Relaxed structures: Fm-3m Rb2TeCl6(100) on I41/a HfGeO4(001)

1 cell of Rb2TeCl6(100) on 2 of HfGeO4(001), with [011] along [110]; the film is strained by −4.5% and −4.5% in the plane and +4.2% along its normal. The learned potential PET-MAD placed the film on the substrate, for up to three pairs of terminations. DFT then relaxed up to 6 Å on each side of the interface, with the rest of the substrate held and the rest of the film rigid, and the same atoms of each slab alone.

The interface (24 Cl, 14 Ge, 14 Hf, 56 O, 8 Rb and 4 Te atoms), relaxed in r2SCAN+rVV10:
120
Lattice="4.8456 4.8456 0 -4.8456 4.8456 0 0 0 56" pbc="T T F"
O 1.048 1.24 7.596
O -1.05 3.604 7.597
O 1.048 6.085 7.596
O -1.05 8.45 7.597
Ge 0 4.843 8.316
Ge 0 9.689 8.316
Hf 2.422 2.421 8.572
Hf 2.422 7.267 8.572
O -3.602 3.966 9.265
O 1.244 3.966 9.265
O -1.242 5.724 9.266
O 3.603 5.724 9.266
O 1.32 1.579 10.288
O -1.321 3.266 10.288
O 1.32 6.425 10.288
O -1.321 8.111 10.288
Ge 0 2.422 11.104
Hf -2.423 4.844 11.1
Hf 2.423 4.844 11.1
Ge 0 7.268 11.104
O -0.841 1.115 11.955
O 0.842 3.731 11.955
O -0.841 5.961 11.955
O 0.842 8.576 11.955
O -1.584 3.724 12.869
O 3.261 3.724 12.869
O -3.261 5.968 12.869
O 1.584 5.968 12.869
Hf 0 0 13.732
Ge -2.423 2.423 13.732
Ge 2.423 2.423 13.732
Hf 0 4.846 13.732
O -1.122 1.584 14.596
O 1.122 3.261 14.596
O -1.122 6.43 14.596
O 1.122 8.107 14.596
O -1.122 4.007 15.482
O 3.724 4.007 15.482
O -3.724 5.684 15.482
O 1.122 5.684 15.482
Hf 0 2.423 16.346
Ge -2.423 4.846 16.346
Ge 2.423 4.846 16.346
Hf 0 7.268 16.346
O -3.261 3.545 17.209
O 1.584 3.545 17.209
O -1.584 6.147 17.209
O 3.261 6.147 17.209
O 0.839 1.301 18.095
O -0.839 3.545 18.095
O 0.839 6.147 18.095
O -0.839 8.39 18.095
Ge 0 0 18.959
Hf -2.423 2.423 18.959
Hf 2.423 2.423 18.959
Ge 0 4.846 18.959
O -3.55 4.008 19.823
O 1.308 4.013 19.809
O -1.307 5.679 19.81
O 3.548 5.684 19.818
O 1.303 1.581 20.746
O -1.304 3.261 20.721
O 1.304 6.431 20.733
O -1.305 8.113 20.738
Ge -0.012 2.411 21.588
Hf -2.43 4.844 21.587
Hf 2.425 4.845 21.583
Ge 0.003 7.28 21.59
O -0.84 1.089 22.424
O 0.85 3.733 22.388
O -0.856 5.963 22.396
O 0.831 8.594 22.435
O -1.543 3.693 23.319
O 1.544 6.012 23.377
O 3.307 3.656 23.467
O -3.317 6.019 23.511
Hf 0 4.831 24.075
Hf 4.817 4.837 24.226
Ge -2.405 2.445 24.252
Ge -2.417 7.269 24.433
O -1.182 1.495 25.063
O 1.148 3.488 25.094
O -1.154 6.182 25.107
O 1.256 8.273 25.095
Cl 3.777 4.043 26.869
Rb 1.177 6.522 27.434
Te 3.666 4.115 29.591
Cl -1.24 1.777 29.699
Cl -3.523 4.148 29.734
Cl 1.149 4.064 29.681
Cl -1.144 6.449 29.759
Cl 3.64 4.136 32.083
Rb 1.218 1.705 32.232
Rb 1.215 6.539 32.276
Cl -1.212 4.111 32.365
Cl -1.091 1.607 34.908
Cl -3.734 3.993 34.906
Te -1.224 4.117 34.907
Cl 1.285 4.249 34.905
Cl -1.351 6.627 34.907
Cl -1.223 4.119 37.47
Rb 1.2 1.699 37.55
Cl 3.623 4.118 37.63
Rb 1.2 6.543 37.552
Cl -1.351 1.781 40.192
Cl 1.111 3.993 40.192
Te 3.622 4.117 40.193
Cl -3.561 4.249 40.19
Cl -1.091 6.452 40.193
Rb 1.202 1.694 42.81
Cl 3.623 4.117 42.756
Rb 1.201 6.542 42.86
Cl -1.218 4.12 43.023
Cl -1.084 1.598 45.415
Cl -1.36 6.631 45.427
Cl -3.738 3.987 45.486
Cl 1.295 4.242 45.496
Te -1.222 4.117 45.577
Rb 1.194 1.687 47.687
Cl -1.228 4.111 48.199

The strained slab of Fm-3m Rb2TeCl6(100) alone (24 Cl, 8 Rb and 4 Te atoms), relaxed in r2SCAN+rVV10:
36
Lattice="4.8456 4.8456 0 -4.8456 4.8456 0 0 0 34.56" pbc="T T F"
Cl 3.528 4.142 6.666
Rb 1.107 6.57 7.166
Te 3.525 4.141 9.284
Cl -1.329 1.817 9.378
Cl -3.644 4.139 9.379
Cl 1.004 4.143 9.37
Cl -1.31 6.465 9.376
Cl 3.522 4.142 11.827
Rb 1.104 1.718 11.956
Rb 1.103 6.568 11.995
Cl -1.317 4.143 12.075
Cl -1.184 1.634 14.631
Cl -3.828 4.02 14.629
Te -1.318 4.145 14.63
Cl 1.191 4.277 14.628
Cl -1.444 6.654 14.63
Cl -1.317 4.147 17.193
Rb 1.106 1.726 17.274
Rb 1.106 6.57 17.275
Cl 3.529 4.146 17.353
Cl -1.444 1.808 19.915
Cl 1.018 4.02 19.915
Te 3.528 4.145 19.916
Cl -3.654 4.277 19.913
Cl -1.184 6.48 19.917
Rb 1.109 1.722 22.533
Cl 3.529 4.145 22.479
Rb 1.107 6.569 22.583
Cl -1.312 4.147 22.746
Cl -1.178 1.625 25.138
Cl -1.454 6.658 25.15
Cl -3.832 4.015 25.209
Cl 1.201 4.269 25.219
Te -1.316 4.144 25.3
Rb 1.1 1.715 27.41
Cl -1.321 4.138 27.922
